Relaxed point defects in CsCdSbSe3 (P21/c)

Each is one defect in a periodic cell, named by the atoms that it adds and removes. Nearby atoms may have rearranged, and its site needn't be the most stable one. Unless it was free, the lattice is the bulk crystal's, which may come from another functional.

Sb in place of one Cs atom (Cd8Cs7Sb9Se24, charge +2), loosely relaxed in r2SCAN+rVV10:
48
Lattice="-5.7235 0 -8.5548 0 -11.2776 0 -10.6124 0 8.5036" pbc="T T T"
Se -7.106 -2.526 -6.603
Sb -6.616 -11.219 -6.472
Sb -5.754 -5.633 -6.207
Se -5.249 -8.224 -6.128
Se -8.707 -10.651 -5.036
Se -8.922 -6.16 -4.712
Cd -7.466 -8.339 -4.526
Cd -6.295 -2.842 -4.012
Se -4.906 -5.063 -3.8
Cs -11.48 -8.392 -3.354
Se -5.085 -0.581 -3.272
Cs -3.297 -8.413 -3.139
Se -8.512 -3.01 -2.451
Sb -8.036 -5.622 -2.31
Sb -7.285 -11.208 -2.124
Se -6.759 -8.657 -1.884
Cs -11.874 -3.143 -1.194
Cs -3.642 -2.976 -0.89
Se -10.12 -6.193 -0.815
Se -1.793 -6.141 -0.666
Se -10.355 -10.673 -0.464
Se -1.79 -10.697 -0.313
Cd -8.87 -8.389 -0.217
Cd -0.518 -8.369 -0.088
Cd -7.623 -2.891 0.074
Cd -15.748 -3.003 0.188
Se -14.071 -0.53 0.206
Se -6.584 -0.458 0.494
Se -6.31 -5.074 0.692
Se -14.276 -5.04 0.818
Sb -12.443 -9.787 0.88
Cs -4.489 -8.3 0.994
Se -9.727 -2.552 1.811
Sb -8.959 -0.041 1.965
Sb -8.416 -5.62 2.163
Se -7.964 -8.255 2.319
Se -11.609 -10.56 3.234
Cs -4.848 -2.712 3.164
Cs -13.052 -2.749 3.338
Cd -10.121 -8.348 3.937
Se -11.439 -6.092 3.916
Cd -8.801 -2.872 4.369
Se -7.383 -5.065 4.505
Se -7.683 -0.46 4.667
Sb -10.392 -5.6 6.244
Se -10.815 -2.958 6.193
Sb -9.6 -11.164 6.462
Se -9.141 -8.622 6.512

Sb in place of one Cd atom (Cd7Cs8Sb9Se24, charge +3), loosely relaxed in r2SCAN+rVV10:
48
Lattice="-5.7235 0 -8.5548 0 -11.2776 0 -10.6124 0 8.5036" pbc="T T T"
Se -7.249 -2.587 -6.681
Sb -5.944 -5.537 -6.345
Se -5.504 -8.244 -6.238
Sb -6.615 -0.068 -6.191
Se -8.826 -10.703 -5.02
Se -8.944 -6.13 -4.594
Cd -7.696 -8.407 -4.401
Cd -6.399 -2.947 -4.074
Se -4.926 -5.158 -4.007
Se -5.193 -0.594 -3.747
Cs -3.289 -8.693 -3.355
Cs -11.454 -8.499 -3.247
Se -8.445 -3.028 -2.358
Sb -7.953 -5.619 -2.223
Sb -7.236 -11.269 -2.009
Se -6.637 -8.695 -1.938
Cs -3.699 -3.114 -1.093
Cs -11.828 -2.934 -1.024
Se -1.79 -6.43 -0.751
Se -9.99 -6.196 -0.675
Se -10.046 -10.755 -0.457
Se -1.965 -10.533 -0.295
Cd -8.728 -8.476 -0.21
Sb -0.583 -8.494 -0.167
Cd -15.719 -2.803 0.133
Cd -7.471 -2.767 0.18
Se -6.021 -0.551 0.217
Se -14.4 -0.518 0.34
Se -14.483 -5.087 0.644
Cs -12.608 -8.345 0.918
Se -6.289 -5.031 0.855
Cs -4.607 -8.289 1.069
Se -9.628 -2.583 1.823
Sb -9.148 -11.273 1.949
Sb -8.461 -5.639 2.14
Se -7.908 -8.216 2.379
Cs -13.02 -2.733 3.149
Cs -4.912 -2.666 3.305
Se -11.253 -10.736 3.417
Cd -10.094 -8.46 3.92
Se -11.393 -6.175 3.871
Cd -8.771 -2.73 4.349
Se -7.621 -5.11 4.694
Se -7.522 -0.505 5.072
Sb -10.104 -5.568 6.02
Se -10.884 -3.037 6.109
Sb -9.63 -0.113 6.506
Se -9.209 -8.681 6.622

Sb in place of one Cd atom (Cd7Cs8Sb9Se24, charge +1), loosely relaxed in r2SCAN+rVV10:
48
Lattice="-5.7235 0 -8.5548 0 -11.2776 0 -10.6124 0 8.5036" pbc="T T T"
Se -7.24 -2.502 -6.673
Sb -6.675 -11.234 -6.314
Sb -5.949 -5.573 -6.156
Se -5.473 -8.136 -5.782
Se -8.846 -10.681 -5.013
Se -9.008 -6.141 -4.592
Cd -7.687 -8.403 -4.31
Cd -6.412 -2.798 -4.062
Se -4.942 -4.968 -3.848
Se -5.102 -0.557 -3.561
Cs -11.412 -8.613 -3.347
Cs -3.2 -8.718 -3.201
Se -8.51 -2.993 -2.367
Sb -8.028 -5.592 -2.233
Sb -7.154 -11.247 -1.974
Se -6.645 -8.666 -1.836
Cs -11.903 -3.007 -1.064
Cs -3.661 -2.979 -1.04
Se -1.691 -6.471 -0.739
Se -10.098 -6.229 -0.75
Se -10.166 -10.753 -0.476
Se -1.878 -10.464 -0.216
Cd -8.817 -8.488 -0.24
Sb -0.203 -8.482 -0.039
Cd -15.741 -2.794 0.115
Cd -7.534 -2.771 0.167
Se -14.384 -0.501 0.206
Se -6.11 -0.553 0.343
Se -14.52 -5.077 0.749
Se -6.284 -5.022 0.743
Cs -12.73 -8.343 0.869
Cs -4.506 -8.215 1.068
Se -9.706 -2.628 1.798
Sb -9.245 -0.03 1.906
Sb -8.387 -5.671 2.156
Se -7.878 -8.256 2.276
Cs -13.078 -2.685 3.169
Se -11.365 -10.717 3.326
Cs -4.9 -2.729 3.259
Cd -10.096 -8.468 3.8
Se -11.441 -6.2 3.851
Cd -8.817 -2.878 4.336
Se -7.484 -5.149 4.591
Se -7.468 -0.694 4.928
Sb -10.239 -5.683 6.089
Se -10.908 -3.128 6.106
Se -9.018 -8.767 6.233
Sb -9.557 -0.07 6.328
